Relaxed surfaces of CeSiO4 (I41/amd)

Miller indices refer to the conventional cell with roughly a = 7.0 Å, c = 6.2 Å. A slab's termination, or an adsorbate's site, needn't be the most stable one. Unless it was free, the lattice is the bulk crystal's, which may come from another functional.

A (100) slab with H2O added as an adsorbate (Ce6H2O25Si6), relaxed in r2SCAN with the first 12 atoms held:
39
Lattice="6.2339 0 0 0 6.9954 0 0 0 25.0765" pbc="T T F"
O 0.383 1.756 6.633
O 5.838 5.244 6.633
O 4.354 0.518 7.679
Si 5.43 1.752 7.735
O 4.353 2.984 7.682
O 1.869 4.015 7.681
Si 0.791 5.247 7.735
O 1.867 6.481 7.681
Ce 2.211 1.749 7.82
Ce 4.01 5.249 7.822
O 0.164 1.752 9.078
O 6.058 5.247 9.079
O 2.811 1.741 10.03
O 3.4 5.257 10.014
O 4.922 0.498 11.287
Ce 0.738 1.754 11.291
Si 3.877 1.752 11.271
O 4.924 3.005 11.257
O 1.311 3.996 11.296
Si 2.366 5.247 11.29
Ce 5.475 5.245 11.294
O 1.312 6.499 11.322
O 2.852 1.774 12.546
O 3.445 5.228 12.515
O 0.222 1.8 13.506
O 5.983 5.2 13.569
O 1.929 6.515 14.607
Ce 2.319 1.758 14.725
O 1.891 3.989 14.726
Si 0.905 5.269 14.694
O 4.434 0.531 14.885
Si 5.517 1.755 14.865
Ce 3.964 5.259 14.851
O 4.471 3.005 15.005
O 0.484 1.64 15.957
O 6.231 5.388 16.079
H 0.155 6.176 16.612
O 3.485 5.374 16.899
H 3.9 5.017 17.689

A (100) slab with H2O added as an adsorbate (Ce6H2O25Si6), relaxed in r2SCAN with the first 12 atoms held:
39
Lattice="6.2339 0 0 0 6.9954 0 0 0 25.0765" pbc="T T F"
O 0.383 1.756 6.633
O 5.838 5.244 6.633
O 4.354 0.518 7.679
Si 5.43 1.752 7.735
O 4.353 2.984 7.682
O 1.869 4.015 7.681
Si 0.791 5.247 7.735
O 1.867 6.481 7.681
Ce 2.211 1.749 7.82
Ce 4.01 5.249 7.822
O 0.164 1.752 9.078
O 6.058 5.247 9.079
O 2.808 1.752 10.028
O 3.411 5.246 10.024
O 4.909 0.496 11.279
Ce 0.727 1.749 11.286
Si 3.862 1.75 11.282
O 4.909 3.004 11.287
O 1.317 3.993 11.295
Si 2.366 5.248 11.286
Ce 5.493 5.249 11.293
O 1.316 6.503 11.288
O 2.819 1.745 12.545
O 3.421 5.254 12.537
O 0.178 1.736 13.503
O 6.042 5.263 13.513
Ce 2.237 1.756 14.739
O 1.884 4.008 14.817
Si 0.814 5.249 14.825
Ce 4.001 5.245 14.771
O 4.375 0.517 14.931
Si 5.455 1.748 14.853
O 4.381 2.985 14.896
O 1.893 6.483 14.862
O 0.411 1.753 15.954
O 5.933 5.242 15.987
O 3.733 5.191 17.328
H 4.706 5.283 17.364
H 3.349 5.895 17.859

A (100) slab with NH3 added as an adsorbate (Ce6H3NO24Si6), relaxed in r2SCAN with the first 12 atoms held:
40
Lattice="6.2339 0 0 0 6.9954 0 0 0 25.0765" pbc="T T F"
O 0.383 1.756 6.633
O 5.838 5.244 6.633
O 4.354 0.518 7.679
Si 5.43 1.752 7.735
O 4.353 2.984 7.682
O 1.869 4.015 7.681
Si 0.791 5.247 7.735
O 1.867 6.481 7.681
Ce 2.211 1.749 7.82
Ce 4.01 5.249 7.822
O 0.164 1.752 9.078
O 6.058 5.247 9.079
O 2.815 1.754 10.032
O 3.4 5.241 10.014
O 4.925 0.493 11.265
Ce 0.742 1.746 11.29
Si 3.879 1.746 11.274
O 4.925 3 11.287
O 1.312 3.994 11.315
Si 2.366 5.247 11.288
Ce 5.474 5.247 11.297
O 1.31 6.498 11.296
O 2.854 1.728 12.549
O 3.439 5.265 12.515
O 0.24 1.706 13.506
O 5.996 5.265 13.568
O 1.944 3.981 14.643
Ce 2.33 1.728 14.732
Si 0.898 5.211 14.708
O 1.865 6.504 14.764
Si 5.526 1.744 14.856
O 4.438 2.961 14.881
Ce 3.962 5.233 14.853
O 4.489 0.486 14.976
O 0.481 1.881 15.96
O 0 5.048 16.105
H 0.016 4.142 16.45
N 3.481 5.161 17.03
H 2.586 5.035 17.495
H 4.157 5.461 17.724

A (100) slab with NH3 added as an adsorbate (Ce6H3NO24Si6), relaxed in r2SCAN with the first 12 atoms held:
40
Lattice="6.2339 0 0 0 6.9954 0 0 0 25.0765" pbc="T T F"
O 0.383 1.756 6.633
O 5.838 5.244 6.633
O 4.354 0.518 7.679
Si 5.43 1.752 7.735
O 4.353 2.984 7.682
O 1.869 4.015 7.681
Si 0.791 5.247 7.735
O 1.867 6.481 7.681
Ce 2.211 1.749 7.82
Ce 4.01 5.249 7.822
O 0.164 1.752 9.078
O 6.058 5.247 9.079
O 2.806 1.751 10.029
O 3.409 5.248 10.022
O 4.91 0.498 11.281
Ce 0.724 1.751 11.286
Si 3.863 1.751 11.279
O 4.912 3.003 11.281
O 1.319 3.991 11.292
Si 2.368 5.248 11.289
Ce 5.491 5.248 11.291
O 1.321 6.506 11.291
O 2.824 1.751 12.546
O 3.427 5.248 12.536
O 0.172 1.751 13.52
O 6.055 5.25 13.495
Ce 2.24 1.75 14.723
O 1.891 4.007 14.832
Si 0.821 5.248 14.808
Ce 4.027 5.25 14.791
O 1.893 6.488 14.836
Si 5.463 1.752 14.88
O 4.382 0.521 14.954
O 4.381 2.982 14.952
O 0.424 1.756 15.977
O 5.936 5.246 15.971
N 3.402 5.238 17.346
H 2.424 5.217 17.611
H 3.872 4.43 17.739
H 3.841 6.055 17.754
